Relaxed structures from a DFT study of gaseous PMe2(NHMe); name: dimethyl(methylamino)phosphine

They can include metastable forms and fragments. An ion may have rearranged or come apart. Learned potentials proposed many of the starting structures.

The neutral form of PMe2(NHMe) (3 C, 10 H, 1 N and 1 P atoms, singlet), relaxed in ωB97X-D3(BJ):
15
pbc="F F F"
P 0.669 -1.03 -0.165
C 0.713 -0.574 1.613
H 0.2 -1.351 2.199
H 1.764 -0.532 1.94
H 0.247 0.401 1.822
C 1.423 0.505 -0.852
H 0.946 1.426 -0.48
H 1.363 0.488 -1.951
H 2.488 0.529 -0.573
C -1.724 0.376 -0.474
N -0.99 -0.877 -0.512
H -2.808 0.18 -0.503
H -1.477 1.063 -1.305
H -1.516 0.904 0.469
H -1.299 -1.511 -1.231

The cation of PMe2(NHMe) (3 C, 10 H, 1 N and 1 P atoms, charge +1, doublet), relaxed in ωB97X-D3(BJ):
15
pbc="F F F"
P 0.547 -0.553 -0.054
C 0.986 -1.058 1.613
H 0.452 -1.983 1.879
H 2.067 -1.261 1.641
H 0.737 -0.258 2.327
C 1.329 1.004 -0.494
H 0.959 1.809 0.16
H 1.147 1.252 -1.548
H 2.413 0.878 -0.352
C -1.839 0.274 -1.176
N -1.083 -0.395 -0.11
H -2.739 0.727 -0.738
H -2.135 -0.439 -1.96
H -1.231 1.071 -1.621
H -1.613 -1.067 0.434

The neutral form of PMe(NHMe) (2 C, 7 H, 1 N and 1 P atoms, doublet), relaxed in ωB97X-D3(BJ):
11
pbc="F F F"
P -0.877 -0.826 0.237
C -0.068 -0.896 1.887
H -0.58 -1.645 2.496
H 0.985 -1.185 1.809
H -0.134 0.067 2.401
C -0.05 0.781 -1.825
N 0.081 0.395 -0.432
H 0.096 1.859 -1.943
H 0.659 0.257 -2.476
H -1.06 0.542 -2.164
H 0.95 0.651 0.01

The cation of PMe(NHMe) (2 C, 7 H, 1 N and 1 P atoms, charge +1, singlet), relaxed in ωB97X-D3(BJ):
11
pbc="F F F"
P -0.331 -0.318 1.023
C -1.91 -0.803 0.317
H -2.692 -0.251 0.854
H -2.01 -0.645 -0.756
H -2.065 -1.862 0.559
C 1.862 0.755 -0.162
N 0.485 0.232 -0.236
H 1.867 1.792 -0.498
H 2.506 0.154 -0.804
H 2.212 0.699 0.868
H 0.075 0.246 -1.166

The anion of PMe(NHMe) (2 C, 7 H, 1 N and 1 P atoms, charge -1, singlet), relaxed in ωB97X-D3(BJ):
11
pbc="F F F"
P 1.13 0.065 1.164
C 0.007 1.544 0.802
H 0.11 2.239 1.646
H 0.299 2.09 -0.108
H -1.06 1.295 0.717
C -0.407 -1.374 -0.636
N 0.916 -0.873 -0.325
H -0.768 -1.951 0.221
H -0.384 -2.036 -1.516
H -1.159 -0.588 -0.832
H 1.317 -0.412 -1.133
